Relaxed structures: R-3 La4Ti3O12(10-14) on Fm-3m BaTe(100)

2 cells of La4Ti3O12(10-14) on 5 of BaTe(100), with [1-210] along [01-3]; the film is strained by +2.8% and +0.0% in the plane and −0.9% along its normal. The learned potential PET-MAD placed the film on the substrate, for up to three pairs of terminations. DFT then relaxed up to 6 Å on each side of the interface, with the rest of the substrate held and the rest of the film rigid, and the same atoms of each slab alone.

The interface (30 Ba, 40 La, 120 O, 30 Te and 30 Ti atoms), relaxed in r2SCAN+rVV10:
250
Lattice="4.9642 9.9285 0 -9.9285 4.9642 0 0 0 53.76" pbc="T T F"
Te -9.924 4.969 7.283
Te -4.959 4.969 7.283
Te 0.005 4.969 7.283
Te -4.959 9.933 7.283
Te 0.005 9.933 7.283
Ba -2.476 2.485 7.362
Ba -7.44 7.449 7.362
Ba -2.476 7.449 7.362
Ba 2.488 7.449 7.362
Ba -2.476 12.414 7.362
Te -2.478 2.489 10.784
Ba -9.922 4.97 10.764
Ba -4.958 4.97 10.764
Ba 0.006 4.97 10.764
Te -7.443 7.453 10.784
Te -2.478 7.453 10.784
Te 2.486 7.453 10.784
Ba -4.958 9.934 10.764
Ba 0.007 9.934 10.764
Te -2.478 12.417 10.784
Te 0 0 14.286
Ba -2.482 2.482 14.286
Te -4.964 4.964 14.286
Te 0 4.964 14.286
Ba -7.446 7.446 14.286
Ba -2.482 7.446 14.286
Ba 2.482 7.446 14.286
Te -4.964 9.928 14.286
Te 0 9.928 14.286
Ba -2.482 12.411 14.286
Ba 0 0 17.796
Te -2.482 2.482 17.796
Ba -4.964 4.964 17.796
Ba 0 4.964 17.796
Te -7.446 7.446 17.796
Te -2.482 7.446 17.796
Te 2.482 7.446 17.796
Ba -4.964 9.928 17.796
Ba 0 9.928 17.796
Te -2.482 12.411 17.796
Te -0.016 4.984 21.226
Ba 2.523 7.445 21.151
Te -0.015 9.945 21.224
Ba -2.534 12.378 21.229
Te -9.88 4.999 21.323
Te -4.947 9.937 21.297
Ba -2.474 2.501 21.363
Ba -7.409 7.498 21.392
Ba -2.569 7.454 21.366
Te -5.041 4.904 21.512
Te 2.806 7.338 24.408
Ba 0.063 9.966 24.648
Ba -0.015 5.236 24.673
Te -2.458 2.539 24.929
Te -2.534 7.545 24.873
Ba -4.906 14.804 24.881
Te -7.477 7.44 25.048
Ba -5.107 4.898 25.216
Ba -4.868 9.776 25.884
Te -2.425 12.277 26.172
O 1.015 9.759 26.921
O -1.263 4.941 26.984
O 1.198 5.755 26.98
O 3.707 10.002 27.036
La 2.647 7.756 27.527
La 0.4 3.021 27.566
Ti 2.378 10.929 27.752
O -5.464 4.72 27.995
Ti -0.222 6.125 28.035
O -3.44 9.474 28.076
La -2.952 4.49 28.516
O -4.321 2.271 28.563
O -1.625 2.465 28.564
O -1.792 7.259 28.637
La -0.561 9.585 28.577
O -6.235 10.823 28.689
O -8.905 6.069 28.824
O 0.787 7.543 28.919
Ti -5.885 3.197 29.005
Ti -3.433 8.082 29.234
O -7.908 8.475 29.256
O 2.045 9.976 29.314
O -5.465 13.388 29.305
O -0.365 4.953 29.428
La -6.455 6.362 29.634
La -3.928 11.451 29.585
O -2.735 13.663 29.733
O -3.91 6.259 29.945
O -5.265 8.468 29.868
Ti -9.383 4.812 30.037
O -1.48 11.322 29.979
Ti -6.825 9.767 30.059
O -5.205 3.961 30.561
O -2.714 8.952 30.634
O -2.537 4.033 30.875
La 2.648 8.146 30.912
O -0.052 9.134 30.932
O -0.769 0.893 31.002
La -3.263 1.712 31.03
La 0.186 3.092 30.96
O 1.827 5.9 30.988
La -0.707 6.74 31.125
O -5.479 10.831 31.337
O -8.055 5.912 31.372
Ti -3.804 5.117 31.692
Ti -1.343 10.154 31.747
O -7.158 8.502 31.842
O -4.629 13.453 31.829
La -6.833 3.538 32.298
O -5.521 6.299 32.277
La -4.376 8.492 32.346
O -3.006 11.29 32.35
O -2.758 6.396 32.515
O -0.288 4.762 32.619
O 2.173 9.728 32.631
O -0.271 11.406 32.553
Ti -7.299 6.886 32.874
Ti -4.817 11.851 32.874
O -1.895 2.401 33.133
O -4.345 4.039 33.139
O 0.587 7.365 33.133
O -1.863 9.003 33.139
La -0.37 0.333 33.44
La 2.113 5.297 33.44
O 0.829 2.482 33.465
O 3.311 7.446 33.465
O -7.548 5.25 33.93
O -5.066 10.214 33.93
Ti -0.86 3.674 34.036
Ti 1.623 8.639 34.036
O -6.563 7.875 34.397
O -4.081 12.839 34.397
La -3.82 2.05 34.648
La -1.338 7.014 34.648
O -3.883 7.892 34.727
O -1.401 12.856 34.727
O -2.164 4.711 34.856
La -4.708 5.588 34.933
O 0.319 9.675 34.856
La -2.226 10.552 34.933
O 0.516 4.732 35.187
O 2.998 9.696 35.187
Ti -7.669 3.961 35.545
Ti -5.187 8.926 35.545
O -0.993 2.385 35.653
O 1.489 7.35 35.653
O -9.362 5.155 36.132
La -8.158 7.299 36.14
O -6.879 10.12 36.132
La -5.676 12.264 36.14
O -4.181 3.598 36.445
O -6.633 5.24 36.446
O -1.699 8.562 36.445
O -4.151 10.204 36.446
Ti -1.233 0.751 36.709
Ti 1.249 5.715 36.709
O -3.275 6.194 36.968
O -5.725 7.831 36.973
O -0.793 11.158 36.968
O -3.243 12.796 36.973
La -1.75 4.125 37.275
O -0.552 6.275 37.3
La 0.732 9.09 37.275
O 1.93 11.239 37.3
O 1 4.078 37.765
O 3.482 9.042 37.765
Ti -4.722 2.503 37.871
Ti -2.24 7.467 37.871
O -0.497 1.739 38.232
O 1.985 6.703 38.232
La -5.2 5.843 38.483
La -2.718 10.807 38.483
O -7.745 6.72 38.562
O -5.263 11.685 38.562
O -6.026 3.54 38.691
O -3.544 8.504 38.691
La -8.57 4.417 38.768
La -6.088 9.381 38.768
O -3.346 3.561 39.021
O -0.864 8.525 39.021
Ti 0.879 2.79 39.38
Ti 3.361 7.754 39.38
O -2.374 6.178 39.488
O 0.108 11.143 39.488
La -2.092 1.164 39.975
O -0.813 3.984 39.967
La 0.39 6.128 39.975
O 1.669 8.948 39.967
O 1.915 4.068 40.28
O -5.562 7.391 40.28
O 4.397 9.032 40.28
O -3.08 12.355 40.28
Ti -2.613 4.544 40.544
Ti -0.131 9.508 40.544
O 0.341 1.696 40.808
O -7.138 5.023 40.803
O 2.823 6.66 40.808
O -4.656 9.987 40.803
La -5.582 2.946 41.072
O -4.393 5.114 41.127
La -3.1 7.91 41.072
O -1.911 10.078 41.127
O -2.724 2.947 41.612
O -0.242 7.911 41.612
Ti -6.135 6.275 41.706
Ti -3.653 11.24 41.706
O -1.884 5.562 42.042
O 0.599 10.526 42.042
La -9.191 4.707 42.339
La -6.709 9.671 42.339
O 0.757 5.515 42.404
O 3.24 10.479 42.404
La -0.205 3.306 42.496
O -7.417 7.319 42.523
La 2.277 8.27 42.496
O -4.935 12.283 42.523
O -4.791 7.578 42.74
O -2.309 12.542 42.74
Ti -3.031 1.586 43.393
O -5.968 5.114 43.393
Ti -0.549 6.551 43.393
O -3.486 10.079 43.393
O -4.688 2.805 43.661
La -3.466 4.944 43.746
O -2.205 7.77 43.661
La -0.984 9.908 43.746
O 0.389 1.455 44.091
O 2.871 6.419 44.091
O -1.982 2.912 44.203
O 0.5 7.876 44.203
Ti -4.044 8.21 44.246
Ti -1.562 13.174 44.246
O -1.02 5.309 44.584
O 1.462 10.274 44.584
O 1.694 3.851 44.825
O 4.176 8.815 44.825
O -8.024 4.186 44.948
La -6.899 6.803 44.92
O -5.542 9.151 44.948
La -4.417 11.767 44.92
O -4.308 6.691 45.212
O -1.826 11.655 45.212
Ti -9.722 5.351 45.591
Ti -7.24 10.316 45.591
La -0.24 3.345 45.937
La 2.242 8.309 45.937
O -1.146 1.106 46.463
O 1.336 6.07 46.463
O -8.514 6.556 46.494
O -6.032 11.52 46.494

The strained slab of R-3 La4Ti3O12(10-14) alone (40 La, 120 O and 30 Ti atoms), relaxed in r2SCAN+rVV10:
190
Lattice="4.9642 9.9285 0 -9.9285 4.9642 0 0 0 33.6" pbc="T T F"
O -1.449 1.159 6.895
O 1.033 6.128 6.897
O -1.353 4.726 7.177
O 1.126 9.694 7.176
La -0.056 2.75 7.592
La 2.425 7.725 7.602
Ti -0.366 6.097 8.046
Ti 2.117 11.062 8.046
O -5.627 4.726 8.402
O -3.146 9.691 8.402
O -4.429 2.235 8.519
O -1.949 7.199 8.514
La -3.068 4.593 8.764
La -0.588 9.558 8.764
O -8.931 6.099 9.044
O -6.449 11.065 9.047
O -1.805 2.551 9.081
O 0.674 7.517 9.085
Ti -5.923 3.214 9.36
Ti -3.44 8.177 9.359
O -7.935 8.53 9.435
O -5.454 13.495 9.433
O -0.418 5.039 9.562
O 2.067 9.999 9.557
La -6.495 6.492 9.868
La -4.015 11.456 9.866
O -5.216 8.636 9.951
O -2.735 13.601 9.951
O -3.952 6.324 10.197
O -1.472 11.289 10.198
Ti -9.404 4.852 10.27
Ti -6.922 9.815 10.272
O -5.092 3.817 10.837
O -2.606 8.778 10.835
La 0.151 3.181 11.066
O -2.495 4.168 11.139
La 2.635 8.144 11.067
O -0.01 9.138 11.139
O -0.742 0.93 11.239
O 1.74 5.894 11.24
La -3.194 1.769 11.293
La -0.711 6.735 11.293
O -8.016 5.882 11.582
O -5.533 10.845 11.583
Ti -3.788 5.182 11.942
Ti -1.306 10.147 11.942
O -7.131 8.489 12.008
O -4.651 13.453 12.007
La -6.823 3.543 12.548
O -5.515 6.32 12.502
La -4.34 8.508 12.548
O -3.033 11.284 12.502
O -0.295 4.775 12.832
O -2.762 6.442 12.783
O 2.187 9.739 12.833
O -0.28 11.407 12.783
Ti -7.305 6.904 13.085
Ti -4.823 11.869 13.085
O -1.901 2.419 13.344
O -4.351 4.057 13.35
O 0.581 7.383 13.344
O -1.868 9.021 13.35
La -0.375 0.351 13.651
O 0.823 2.5 13.675
La 2.107 5.315 13.651
O 3.305 7.464 13.675
O -7.554 5.268 14.141
O -5.071 10.232 14.141
Ti -0.865 3.692 14.247
Ti 1.617 8.657 14.247
O -6.569 7.893 14.608
O -4.087 12.857 14.608
La -3.825 2.068 14.859
La -1.343 7.032 14.859
O -3.888 7.91 14.938
O -1.406 12.874 14.938
O -2.169 4.729 15.067
La -4.714 5.606 15.144
O 0.313 9.693 15.067
La -2.231 10.57 15.144
O 0.51 4.75 15.398
O 2.993 9.714 15.398
Ti -7.675 3.979 15.756
Ti -5.192 8.944 15.756
O -0.999 2.404 15.864
O 1.483 7.368 15.864
O -9.367 5.173 16.343
O -6.885 10.137 16.343
La -8.164 7.317 16.351
La -5.682 12.282 16.351
O -4.187 3.616 16.656
O -6.639 5.258 16.656
O -1.705 8.58 16.656
O -4.157 10.222 16.656
Ti -1.239 0.769 16.92
Ti 1.243 5.733 16.92
O -3.281 6.212 17.179
O -5.731 7.849 17.184
O -0.799 11.176 17.179
O -3.249 12.814 17.184
La -1.755 4.144 17.486
O -0.557 6.293 17.51
La 0.727 9.108 17.486
O 1.925 11.257 17.51
O 0.995 4.096 17.976
O 3.477 9.06 17.976
Ti -4.728 2.521 18.082
Ti -2.246 7.485 18.082
O -0.503 1.757 18.443
O 1.979 6.721 18.443
La -5.206 5.861 18.694
La -2.724 10.825 18.694
O -7.751 6.738 18.773
O -5.269 11.703 18.773
O -6.032 3.558 18.901
O -3.549 8.522 18.901
La -8.576 4.435 18.979
La -6.094 9.399 18.979
O -3.352 3.579 19.232
O -0.87 8.543 19.232
Ti 0.874 2.808 19.591
Ti 3.356 7.772 19.591
O -2.379 6.196 19.698
O 0.103 11.161 19.698
La -2.098 1.182 20.186
O -0.819 4.002 20.178
La 0.384 6.146 20.186
O 1.663 8.966 20.178
O 1.909 4.086 20.491
O -5.567 7.409 20.491
O 4.392 9.05 20.491
O -3.085 12.373 20.491
Ti -2.619 4.562 20.755
Ti -0.137 9.526 20.755
O 0.335 1.714 21.019
O -7.143 5.04 21.014
O 2.817 6.678 21.019
O -4.661 10.005 21.014
La -5.588 2.964 21.283
O -4.399 5.132 21.338
La -3.105 7.928 21.283
O -1.917 10.096 21.338
O -2.73 2.965 21.823
O -0.248 7.929 21.823
Ti -6.141 6.293 21.917
Ti -3.658 11.258 21.917
O -1.889 5.58 22.253
O 0.593 10.544 22.253
La -9.197 4.725 22.55
O 0.752 5.533 22.615
La -6.715 9.689 22.55
O 3.234 10.497 22.615
La -0.21 3.324 22.707
O -7.423 7.337 22.734
La 2.272 8.288 22.707
O -4.941 12.301 22.734
O -4.797 7.596 22.951
O -2.315 12.56 22.951
Ti -3.036 1.604 23.604
O -5.974 5.132 23.604
Ti -0.554 6.569 23.604
O -3.492 10.097 23.604
O -4.693 2.823 23.872
O -2.211 7.788 23.872
La -3.471 4.962 23.957
La -0.989 9.926 23.957
O 0.383 1.473 24.302
O 2.865 6.437 24.302
O -1.988 2.93 24.414
O 0.494 7.894 24.414
Ti -4.05 8.228 24.457
Ti -1.567 13.192 24.457
O -1.026 5.327 24.795
O 1.457 10.292 24.795
O 1.688 3.869 25.036
O 4.17 8.833 25.036
La -6.905 6.821 25.131
La -4.423 11.785 25.131
O -8.03 4.204 25.159
O -5.547 9.169 25.159
O -4.313 6.709 25.423
O -1.831 11.673 25.423
Ti 0.201 0.405 25.802
Ti 2.683 5.369 25.802
La -0.246 3.363 26.148
La 2.236 8.327 26.148
O -1.151 1.124 26.674
O 1.331 6.088 26.674
O -8.519 6.574 26.705
O -6.037 11.538 26.705

The interface (30 Ba, 40 La, 120 O, 30 Te and 30 Ti atoms), relaxed in r2SCAN+rVV10:
250
Lattice="4.9642 9.9285 0 -9.9285 4.9642 0 0 0 53.76" pbc="T T F"
Te -9.924 4.969 7.078
Te -4.959 4.969 7.078
Te 0.005 4.969 7.078
Te -4.959 9.933 7.078
Te 0.005 9.933 7.078
Ba -2.476 2.485 7.157
Ba -7.44 7.449 7.157
Ba -2.476 7.449 7.157
Ba 2.488 7.449 7.157
Ba -2.476 12.414 7.157
Te -2.478 2.489 10.579
Ba -9.922 4.97 10.559
Ba -4.958 4.97 10.559
Ba 0.006 4.97 10.559
Te -7.443 7.453 10.579
Te -2.478 7.453 10.579
Te 2.486 7.453 10.579
Ba -4.958 9.934 10.559
Ba 0.007 9.934 10.559
Te -2.478 12.417 10.579
Te 0 0 14.081
Ba -2.482 2.482 14.081
Te -4.964 4.964 14.081
Te 0 4.964 14.081
Ba -7.446 7.446 14.081
Ba -2.482 7.446 14.081
Ba 2.482 7.446 14.081
Te -4.964 9.928 14.081
Te 0 9.928 14.081
Ba -2.482 12.411 14.081
Ba 0 0 17.591
Te -2.482 2.482 17.591
Ba -4.964 4.964 17.591
Ba 0 4.964 17.591
Te -7.446 7.446 17.591
Te -2.482 7.446 17.591
Te 2.482 7.446 17.591
Ba -4.964 9.928 17.591
Ba 0 9.928 17.591
Te -2.482 12.411 17.591
Te -0.061 4.97 21.012
Ba 2.444 7.498 20.962
Te -5.003 9.966 21.014
Ba -2.526 2.385 21.122
Ba -7.456 7.449 21.13
Ba -2.549 7.478 21.136
Te -0.046 9.884 21.132
Te -4.897 14.85 21.113
Te -4.985 4.94 21.216
Ba -2.419 12.348 21.154
Ba -0.223 5.14 24.299
Te 2.375 7.637 24.311
Ba -5.068 9.97 24.434
Te -2.314 2.323 24.591
Ba -9.598 4.836 24.579
Te -7.663 7.776 24.689
Ba -4.884 4.711 24.846
Te -2.779 7.411 24.781
Te -2.401 12.203 24.928
Ba -0.197 9.667 25.522
O -5.423 10.802 26.832
O -8.589 5.654 27.023
La -0.321 2.278 27.312
O -5.63 4.613 27.348
La 2.512 6.903 27.373
O -0.099 7.623 27.8
Ti -6.997 5.67 27.956
O -2.49 9.572 27.971
Ti -4.076 10.593 28.046
O -2.624 2.517 28.074
O 0.142 10.393 28.057
O -2.319 5.375 28.183
La -3.754 7.304 28.593
La -1.284 12.409 28.566
O -6.138 7.045 28.814
O 3.132 8.454 28.845
O 0.617 3.591 28.858
Ti -0.68 8.954 28.914
O -3.614 12.048 28.97
Ti -3.006 3.977 29.121
O -0.43 1.115 29.404
O -7.339 4.648 29.411
O 2.152 5.969 29.439
O -4.828 9.63 29.357
La -0.353 5.828 29.729
La 1.996 10.702 29.691
O -4.476 2.935 30.04
O -1.958 7.776 30.052
O 0.755 8.393 30.119
O -1.632 3.582 30.251
Ti 0.17 2.574 30.427
Ti 2.624 7.538 30.45
O -3.487 5.422 30.555
O -0.843 10.408 30.567
La -6.778 9.023 30.718
La -4.36 14.059 30.704
O -8.096 6.981 31.013
O -4.577 7.668 31.037
O -5.626 11.98 31.06
O -2.087 12.633 31.084
La -5.938 5.507 31.235
La -3.44 10.535 31.257
O 0.592 4.306 31.422
O 2.988 9.259 31.41
Ti -3.006 7.13 31.753
Ti -0.516 12.082 31.758
O -0.72 1.742 31.997
O 1.718 6.745 31.999
O -1.009 6.351 32.238
O 1.497 11.353 32.246
La -2.547 3.854 32.446
La -0.052 8.807 32.375
O -4.998 3.736 32.694
O -7.87 4.768 32.692
O -2.518 8.702 32.658
O -5.364 9.73 32.694
Ti 0.565 5.412 32.972
Ti 3.047 10.376 32.972
O -3.486 6.067 33.236
O -6.266 7.044 33.231
O -1.003 11.031 33.236
O -3.783 12.008 33.231
La -8.836 7.024 33.537
La -6.354 11.988 33.537
O 2.093 4.308 33.562
O 4.575 9.272 33.562
O -0.595 4.231 34.028
O 1.887 9.195 34.028
Ti -5.868 8.637 34.134
Ti -3.386 13.601 34.134
O -1.568 1.63 34.494
O 0.915 6.594 34.494
La -5.392 5.294 34.746
La -2.91 10.258 34.746
O -3.162 3.784 34.824
O -0.68 8.748 34.824
La -2.028 6.706 35.031
O -4.257 8.215 34.953
La 0.454 11.67 35.031
O -1.775 13.18 34.953
O -8.329 5.407 35.284
O -5.847 10.372 35.284
Ti -1.553 3.361 35.642
Ti 0.929 8.326 35.642
O -6.819 7.756 35.75
O -4.337 12.72 35.75
O 0.418 2.724 36.23
La 1.411 4.973 36.237
O 2.9 7.688 36.23
La 3.893 9.937 36.237
O -1.152 4.957 36.543
O -3.936 5.933 36.543
O 1.33 9.921 36.543
O -1.454 10.897 36.543
Ti -7.983 6.584 36.806
Ti -5.501 11.548 36.806
O -2.105 2.274 37.071
O -4.885 3.252 37.065
O 0.377 7.238 37.071
O -2.403 8.216 37.065
O -6.455 5.479 37.397
La -4.973 8.195 37.372
O -3.973 10.443 37.397
La -2.491 13.159 37.372
O -9.143 5.402 37.863
O -6.661 10.367 37.863
Ti -4.488 4.844 37.968
Ti -2.006 9.808 37.968
O -7.634 7.765 38.329
O -5.152 12.73 38.329
La -1.529 6.465 38.581
La 0.953 11.429 38.581
O 0.7 4.956 38.659
O 3.182 9.92 38.659
O -2.876 4.423 38.788
O -0.394 9.387 38.788
La -0.648 2.913 38.865
La 1.834 7.878 38.865
O -4.467 6.579 39.119
O -1.985 11.543 39.119
Ti -7.619 9.497 39.477
Ti -5.137 14.461 39.477
O -5.439 3.963 39.585
O -2.957 8.928 39.585
La -7.137 6.144 40.072
O -5.648 8.859 40.065
La -4.655 11.108 40.072
O -3.166 13.824 40.065
O 0.229 1.164 40.378
O -2.556 2.14 40.378
O 2.711 6.128 40.378
O -0.074 7.105 40.378
Ti -4.121 7.755 40.641
Ti -1.638 12.719 40.641
O -1.023 4.423 40.9
O -8.171 8.41 40.906
O 1.459 9.387 40.9
O -5.689 13.374 40.906
La -3.456 4.339 41.242
La -0.974 9.303 41.242
O -2.558 6.78 41.334
O -0.076 11.744 41.334
O -5.288 6.419 41.638
O -2.806 11.383 41.638
Ti -0.573 6.032 41.831
Ti 1.909 10.996 41.831
O -6.598 3.868 42.226
O -4.116 8.833 42.226
La -0.108 2.655 42.34
La 2.374 7.619 42.34
O 0.979 5.431 42.543
O -7.839 6.135 42.539
O 3.461 10.395 42.543
O -5.357 11.099 42.539
La -6.68 9.056 42.91
La -4.198 14.021 42.91
O -2.604 2.71 43.027
O -0.122 7.674 43.027
Ti -6.164 5.582 43.148
Ti -3.682 10.546 43.148
O -4.352 4.638 43.455
O -1.652 5.36 43.504
O -1.869 9.602 43.455
O 0.83 10.324 43.504
La -3.138 7.346 43.919
La -0.656 12.31 43.919
O 1.353 3.481 44.221
O 3.835 8.446 44.221
O -5.691 7.091 44.273
O -3.208 12.056 44.273
O 0.083 1.044 44.636
O 2.565 6.008 44.636
Ti -2.926 4.177 44.721
Ti -0.444 9.141 44.721
O -6.697 4.658 44.79
O -4.215 9.622 44.79
La 0.169 5.817 44.889
La 2.651 10.781 44.889
O -3.78 2.741 45.434
O -1.297 7.705 45.434
Ti 0.647 2.487 45.534
Ti 3.129 7.451 45.534
O -0.988 3.499 45.582
O 1.494 8.463 45.582
O -3.47 5.601 45.718
O -0.988 10.566 45.718
La -5.972 6.067 46.249
La -3.49 11.031 46.249
O -7.935 7.064 46.701
O -5.453 12.028 46.701

The strained slab of R-3 La4Ti3O12(10-14) alone (40 La, 120 O and 30 Ti atoms), relaxed in r2SCAN+rVV10:
190
Lattice="4.9642 9.9285 0 -9.9285 4.9642 0 0 0 33.6" pbc="T T F"
O -8.003 6.073 6.87
O -5.521 11.037 6.87
La -0.085 2.091 7.349
La 2.397 7.055 7.349
O -2.558 2.581 7.886
O -0.076 7.545 7.886
O -5.087 4.618 7.975
O -2.605 9.582 7.975
Ti -6.683 5.663 8.057
Ti -4.201 10.627 8.057
O -2.292 5.449 8.168
O 0.19 10.413 8.168
La -3.726 7.341 8.725
La -1.244 12.305 8.725
O 0.642 3.534 8.804
O 3.124 8.498 8.804
Ti -3.124 4.002 8.88
Ti -0.642 8.967 8.88
O -6.099 7.086 8.977
O -3.617 12.051 8.977
O -0.361 1.071 9.341
O 2.121 6.035 9.341
O -7.412 4.692 9.373
O -4.93 9.656 9.373
La -0.424 5.799 9.691
La 2.058 10.763 9.691
O -4.392 2.833 10.106
O -1.695 3.532 10.136
O -1.91 7.797 10.106
O 0.787 8.496 10.136
Ti 0.126 2.594 10.431
Ti 2.608 7.558 10.431
O -3.448 5.469 10.569
O -0.966 10.433 10.569
La -6.818 9.062 10.739
La -4.336 14.027 10.739
O -8.132 7.012 11.04
O -5.65 11.976 11.04
O -4.537 7.73 11.074
O -2.054 12.694 11.074
La -5.931 5.53 11.252
La -3.449 10.494 11.252
O 0.54 4.303 11.39
O 3.022 9.268 11.39
Ti -2.984 7.12 11.785
Ti -0.502 12.084 11.785
O -0.754 1.745 11.957
O 1.728 6.709 11.957
O -1.006 6.357 12.273
O 1.476 11.322 12.273
La -2.559 3.843 12.36
La -0.077 8.808 12.36
O -4.999 3.743 12.697
O -7.869 4.768 12.696
O -2.516 8.707 12.697
O -5.387 9.732 12.696
Ti 0.558 5.399 12.967
Ti 3.041 10.363 12.967
O -3.493 6.054 13.231
O -6.272 7.031 13.226
O -1.01 11.018 13.231
O -3.79 11.995 13.226
La -8.842 7.011 13.532
La -6.36 11.975 13.532
O 2.087 4.295 13.557
O 4.569 9.259 13.557
O -0.602 4.218 14.023
O 1.88 9.182 14.023
Ti -5.875 8.624 14.129
Ti -3.393 13.588 14.129
O -1.574 1.617 14.489
O 0.908 6.581 14.489
La -5.399 5.281 14.741
La -2.916 10.245 14.741
O -3.169 3.771 14.819
O -0.687 8.735 14.819
O -4.263 8.202 14.948
O -1.781 13.167 14.948
La -2.035 6.693 15.025
La 0.447 11.657 15.025
O -8.336 5.394 15.279
O -5.854 10.359 15.279
Ti -1.56 3.348 15.638
Ti 0.922 8.313 15.638
O -6.826 7.743 15.745
O -4.344 12.707 15.745
O 0.411 2.711 16.225
La 1.404 4.96 16.232
O 2.893 7.675 16.225
La 3.886 9.924 16.232
O -1.159 4.944 16.538
O -3.943 5.92 16.538
O 1.323 9.908 16.538
O -1.461 10.884 16.538
Ti -7.99 6.571 16.802
Ti -5.508 11.535 16.802
O -2.112 2.261 17.066
O -4.892 3.239 17.061
O 0.37 7.225 17.066
O -2.41 8.203 17.061
O -6.462 5.466 17.392
La -4.98 8.182 17.367
O -3.98 10.43 17.392
La -2.498 13.146 17.367
O -9.15 5.389 17.858
O -6.668 10.354 17.858
Ti -4.495 4.831 17.964
Ti -2.013 9.795 17.964
O -7.641 7.752 18.324
O -5.158 12.717 18.324
La -1.536 6.452 18.576
La 0.946 11.416 18.576
O 0.693 4.943 18.654
O 3.175 9.907 18.654
O -2.883 4.41 18.783
O -0.401 9.374 18.783
La -0.655 2.9 18.86
La 1.827 7.865 18.86
O -4.474 6.566 19.114
O -1.992 11.53 19.114
Ti -7.626 9.484 19.473
Ti -5.144 14.448 19.473
O -5.446 3.95 19.58
O -2.963 8.915 19.58
La -7.144 6.131 20.067
O -5.655 8.846 20.06
La -4.662 11.095 20.067
O -3.173 13.811 20.06
O 0.222 1.151 20.373
O -2.563 2.127 20.373
O 2.704 6.115 20.373
O -0.081 7.092 20.373
Ti -4.127 7.742 20.636
Ti -1.645 12.706 20.636
O -1.03 4.41 20.895
O -8.178 8.397 20.901
O 1.452 9.374 20.895
O -5.696 13.361 20.901
La -3.463 4.326 21.237
La -0.981 9.29 21.237
O -2.565 6.767 21.329
O -0.082 11.731 21.329
O -5.295 6.406 21.633
O -2.813 11.37 21.633
Ti -0.58 6.019 21.826
Ti 1.902 10.983 21.826
O -6.605 3.855 22.221
O -4.123 8.82 22.221
La -0.115 2.642 22.335
La 2.367 7.606 22.335
O 0.972 5.418 22.538
O -7.846 6.122 22.534
O 3.454 10.382 22.538
O -5.364 11.086 22.534
La -6.687 9.043 22.905
La -4.205 14.008 22.905
O -2.611 2.697 23.022
O -0.129 7.661 23.022
Ti -6.171 5.569 23.143
Ti -3.689 10.533 23.143
O -4.359 4.625 23.451
O -1.659 5.347 23.5
O -1.876 9.589 23.451
O 0.823 10.311 23.5
La -3.145 7.333 23.914
La -0.663 12.297 23.914
O 1.346 3.468 24.216
O 3.828 8.433 24.216
O -5.697 7.079 24.268
O -3.215 12.043 24.268
O 0.076 1.031 24.631
O 2.558 5.995 24.631
Ti -2.933 4.164 24.716
Ti -0.451 9.128 24.716
O -6.704 4.645 24.785
O -4.221 9.609 24.785
La 0.162 5.804 24.884
La 2.644 10.768 24.884
O -3.786 2.728 25.429
O -1.304 7.692 25.429
Ti 0.64 2.474 25.529
Ti 3.122 7.438 25.529
O -0.995 3.486 25.578
O 1.487 8.45 25.578
O -3.477 5.588 25.713
O -0.995 10.553 25.713
La -5.979 6.054 26.244
La -3.497 11.018 26.244
O -7.942 7.051 26.696
O -5.46 12.015 26.696
